Relaxed surfaces of Ag2HgSiTe4 (I-42m)

Miller indices refer to the conventional cell with roughly a = 6.4 Å, c = 12.2 Å. A slab's termination, or an adsorbate's site, needn't be the most stable one. Unless it was free, the lattice is the bulk crystal's, which may come from another functional.

A (112) slab (6 Ag, 3 Hg, 3 Si and 12 Te atoms), relaxed in r2SCAN+rVV10 with the first 12 atoms held:
24
Lattice="7.6985 0 0 0 8.8776 0 0 0 25.0708" pbc="T T F"
Te 2.723 0 10.494
Te 6.393 2.016 10.617
Te 6.393 6.861 10.617
Te 2.488 4.439 10.827
Hg 2.58 0 13.359
Ag 6.429 2.219 13.359
Si 2.58 4.439 13.359
Ag 6.429 6.658 13.359
Te 0.163 4.439 14.121
Te 3.834 2.423 14.244
Te 3.834 6.455 14.244
Te 7.627 0 14.453
Te 5.026 0 7.147
Si 5.088 0 9.476
Ag 1.28 2.174 10.109
Ag 1.28 6.704 10.109
Hg 5.216 4.439 10.348
Ag 3.342 1.579 16.795
Ag 3.342 7.299 16.795
Hg 0.584 4.439 16.906
Si 7.487 0 16.977
Te 5.2 0 17.998
Te 0.995 1.964 18.13
Te 0.995 6.914 18.13

A (213) slab (10 Ag, 5 Hg, 5 Si and 20 Te atoms), relaxed in r2SCAN+rVV10 with the first 14 atoms held:
40
Lattice="7.6985 0 0 2.5593 13.8014 0 0 0 25.6982" pbc="T T F"
Te 5.282 12.648 10.851
Hg 5.139 3.33 11.282
Te 6.393 0.76 11.5
Ag 1.29 5.471 11.866
Te 2.488 3.042 12.338
Si 5.139 7.613 12.449
Te 6.393 5.435 12.773
Ag 8.989 9.754 13.032
Te 2.723 7.412 13.184
Hg 5.139 11.895 13.615
Te 6.393 9.325 13.833
Ag 6.429 0.235 14.198
Te 2.488 11.608 14.671
Si 2.58 2.377 14.782
Te 7.653 13.378 7.593
Te 1.219 1.955 7.898
Ag 3.952 1.96 8.219
Te 5.36 4.303 8.407
Si 7.795 3.996 8.5
Te 1.486 6.023 8.826
Hg 7.797 8.346 9.713
Te 5.049 8.081 9.92
Ag 3.955 10.513 10.012
Si 7.662 12.912 9.958
Te 9 10.722 10.415
Ag 3.702 5.672 10.536
Ag 1.291 1.217 10.589
Te 3.82 0.177 15.113
Te 7.765 2.432 15.319
Ag 5.946 4.974 15.417
Te 3.61 3.966 16.367
Ag 6.443 8.502 16.491
Hg 2.038 6.536 16.556
Hg 0.421 0.491 17.104
Si 2.374 10.628 17.052
Ag 5.93 12.351 17.251
Te 3.747 8.572 17.391
Te 7.255 6.086 17.465
Te 7.757 10.49 17.935
Te 3.576 12.245 18.667
